Relaxed surfaces of LaBiOS2 (P21/m)

Miller indices refer to the conventional cell with roughly a = 4.1 Å, b = 4.0 Å, c = 14.0 Å, beta = 90.7°. A slab's termination, or an adsorbate's site, needn't be the most stable one. Unless it was free, the lattice is the bulk crystal's, which may come from another functional.

A (001) slab (2 Bi, 2 La, 2 O and 4 S atoms), relaxed in r2SCAN+D4:
10
Lattice="4.0324 0 0 0 4.0616 0 0 0 26.5842" pbc="T T F"
S 1.008 1.302 7.865
Bi 3.024 3.028 8.154
S 3.024 3.134 10.627
La 1.008 1.106 12.045
O 3.024 1.102 13.294
O 1.008 3.135 13.29
La 3.024 3.131 14.539
S 1.008 1.103 15.957
Bi 1.008 1.21 18.43
S 3.024 2.936 18.719
